Relaxed structures: Im-3m W(110) on Pm-3m NdCd(110)

6 cells of W(110) on 2 of NdCd(110), with [1-1-1] along [1-10]; the film is strained by −1.2% and −1.2% in the plane and +1.0% along its normal. The learned potential PET-MAD placed the film on the substrate, for up to three pairs of terminations. DFT then relaxed up to 6 Å on each side of the interface, with the rest of the substrate held and the rest of the film rigid, and the same atoms of each slab alone.

The interface (Cd10Nd10W36), relaxed in r2SCAN+rVV10:
56
Lattice="0 5.4061 0 -7.6454 0 0 0 0 38.4" pbc="T T F"
Nd -3.825 5.405 6.722
Nd -0.003 5.405 6.722
Cd -5.733 2.705 7.023
Cd -1.91 2.705 7.023
Cd -5.729 0.004 9.411
Cd -1.906 0.004 9.411
Nd -3.83 2.701 9.726
Nd -0.007 2.701 9.726
Nd -3.823 0 12.437
Nd 0 0 12.437
Cd -5.734 2.703 12.437
Cd -1.911 2.703 12.437
Cd -5.706 0.021 15.047
Cd -1.922 0.046 15.094
Nd -3.82 2.723 15.181
Nd -0.003 2.701 15.16
Nd -7.582 5.234 17.786
Cd -1.797 2.436 17.866
Cd -5.827 2.567 17.924
Nd -3.833 5.214 17.854
W -0.122 2.301 20.394
W -2.635 0.555 20.492
W -5.227 1.365 20.481
W -2.68 3.256 20.471
W -5.251 4.085 20.469
W -0.139 4.994 20.603
W -6.494 0.516 22.722
W -1.41 1.409 22.712
W -3.949 2.309 22.717
W -6.491 3.202 22.717
W -1.403 4.096 22.719
W -3.95 5.008 22.724
W -2.675 0.501 24.978
W -5.222 1.405 24.979
W -0.125 2.308 24.982
W -2.677 3.203 24.979
W -5.223 4.11 24.975
W -0.126 5.01 24.982
W -6.497 0.504 27.233
W -1.4 1.405 27.233
W -3.949 2.306 27.233
W -6.497 3.207 27.233
W -1.4 4.108 27.233
W -3.949 5.009 27.233
W -2.671 0.505 29.479
W -5.219 1.406 29.479
W -0.122 2.307 29.479
W -2.671 3.208 29.479
W -5.219 4.109 29.479
W -0.122 5.01 29.479
W -6.491 0.505 31.655
W -1.394 1.406 31.655
W -3.942 2.307 31.655
W -6.491 3.208 31.655
W -1.394 4.109 31.655
W -3.942 5.01 31.655

The strained slab of Im-3m W(110) alone (W36), relaxed in r2SCAN+rVV10:
36
Lattice="0 5.4061 0 -7.6454 0 0 0 0 25.6" pbc="T T F"
W -2.578 0.308 7.209
W -5.126 1.209 7.209
W -0.029 2.11 7.209
W -2.578 3.011 7.209
W -5.126 3.912 7.209
W -0.029 4.813 7.209
W -6.401 0.307 9.401
W -1.304 1.208 9.401
W -3.853 2.109 9.401
W -6.401 3.01 9.401
W -1.305 3.911 9.401
W -3.853 4.812 9.401
W -2.579 0.307 11.675
W -5.128 1.208 11.675
W -0.031 2.109 11.675
W -2.579 3.01 11.675
W -5.128 3.911 11.675
W -0.031 4.812 11.675
W -6.403 0.307 13.93
W -1.306 1.208 13.93
W -3.854 2.109 13.93
W -6.403 3.01 13.93
W -1.306 3.911 13.93
W -3.854 4.812 13.93
W -2.576 0.308 16.176
W -5.125 1.209 16.176
W -0.028 2.11 16.176
W -2.576 3.011 16.176
W -5.125 3.912 16.176
W -0.028 4.813 16.176
W -6.396 0.308 18.352
W -1.3 1.209 18.352
W -3.848 2.11 18.352
W -6.396 3.011 18.352
W -1.3 3.912 18.352
W -3.848 4.813 18.352
